Relaxed crystal structures

Sr4SnRuO8 (P4/mmm), relaxed in r2SCAN:
{"group": "P4/mmm", "cell": {"a": 3.975, "c": 12.648}, "sites": [["Sr", "2g", 0, 0, 0.3572], ["Sr", "2h", 0.5, 0.5, 0.1493], ["Sn", "1a", 0, 0, 0], ["Ru", "1d", 0.5, 0.5, 0.5], ["O", "2e", 0, 0.5, 0.5], ["O", "2f", 0, 0.5, 0], ["O", "2g", 0, 0, 0.1649], ["O", "2h", 0.5, 0.5, 0.3399]]}

Ru15O32 (Fmmm), relaxed in r2SCAN:
{"group": "Fmmm", "cell": {"a": 12.854, "b": 12.745, "c": 12.327}, "sites": [["Ru", "4b", 0, 0, 0.5], ["Ru", "8i", 0, 0, 0.2405], ["Ru", "8e", 0.25, 0.25, 0], ["Ru", "8f", 0.25, 0.25, 0.25], ["Ru", "16n", 0.2503, 0, 0.125], ["Ru", "16m", 0, 0.248, 0.1253], ["O", "8g", 0.1658, 0, 0], ["O", "8g", 0.3496, 0, 0], ["O", "16n", 0.1519, 0, 0.2476], ["O", "16o", 0.0981, 0.2519, 0], ["O", "16l", 0.0992, 0.25, 0.25], ["O", "32p", 0.25, 0.1523, 0.1252], ["O", "16m", 0, 0.1051, 0.137], ["O", "16m", 0, 0.403, 0.1284]]}

SnRu7O16 (Cmmm), relaxed in r2SCAN:
{"group": "Cmmm", "cell": {"a": 12.842, "b": 12.822, "c": 3.126}, "sites": [["Sn", "2a", 0, 0, 0], ["Ru", "2b", 0.5, 0, 0], ["Ru", "4e", 0.25, 0.25, 0], ["Ru", "4h", 0.2544, 0, 0.5], ["Ru", "4j", 0, 0.2561, 0.5], ["O", "4g", 0.1591, 0, 0], ["O", "4g", 0.3499, 0, 0], ["O", "8p", 0.0977, 0.2528, 0], ["O", "8q", 0.2513, 0.1522, 0.5], ["O", "4j", 0, 0.1022, 0.5], ["O", "4j", 0, 0.4043, 0.5]]}

Sr2Ru3O9 (I23), relaxed in r2SCAN:
{"group": "I23", "cell": {"a": 9.127}, "sites": [["Sr", "8c", 0.1969, 0.1969, 0.1969], ["Ru", "12e", 0.1349, 0.5, 0], ["O", "12d", 0.3318, 0, 0], ["O", "24f", 0.3517, 0.9852, 0.2877]]}

SrRu2O4 (I41/amd), relaxed in r2SCAN:
{"group": "I4_1/amd", "origin": 2, "cell": {"a": 6.892, "c": 7.271}, "sites": [["Sr", "4a", 0, 0.75, 0.125], ["Ru", "8d", 0, 0, 0.5], ["O", "16h", 0, 0.0759, 0.2257]]}

SrRh2O4 (I41/amd), no spin, relaxed in r2SCAN:
{"group": "I4_1/amd", "origin": 2, "cell": {"a": 6.795, "c": 7.672}, "sites": [["Sr", "4a", 0, 0.75, 0.125], ["Rh", "8d", 0, 0, 0.5], ["O", "16h", 0, 0.0707, 0.2399]]}

SrRuO3 (P63/mmc), relaxed in r2SCAN:
{"group": "P6_3/mmc", "cell": {"a": 5.584, "c": 9.354}, "sites": [["Sr", "2a", 0, 0, 0], ["Sr", "2c", "1/3", "2/3", 0.25], ["Ru", "4f", "1/3", "2/3", 0.6188], ["O", "6g", 0.5, 0, 0], ["O", "6h", 0.8295, 0.659, 0.25]]}

Sr7Ru8O24 (P4/mmm), relaxed in r2SCAN:
{"group": "P4/mmm", "cell": {"a": 7.839, "c": 7.778}, "sites": [["Sr", "1a", 0, 0, 0], ["Sr", "1b", 0, 0, 0.5], ["Sr", "1c", 0.5, 0.5, 0], ["Sr", "2e", 0, 0.5, 0.5], ["Sr", "2f", 0, 0.5, 0], ["Ru", "8r", 0.254, 0.254, 0.2542], ["O", "4j", 0.2228, 0.2228, 0], ["O", "4k", 0.28, 0.28, 0.5], ["O", "8s", 0.2518, 0, 0.2818], ["O", "8t", 0.2434, 0.5, 0.214]]}
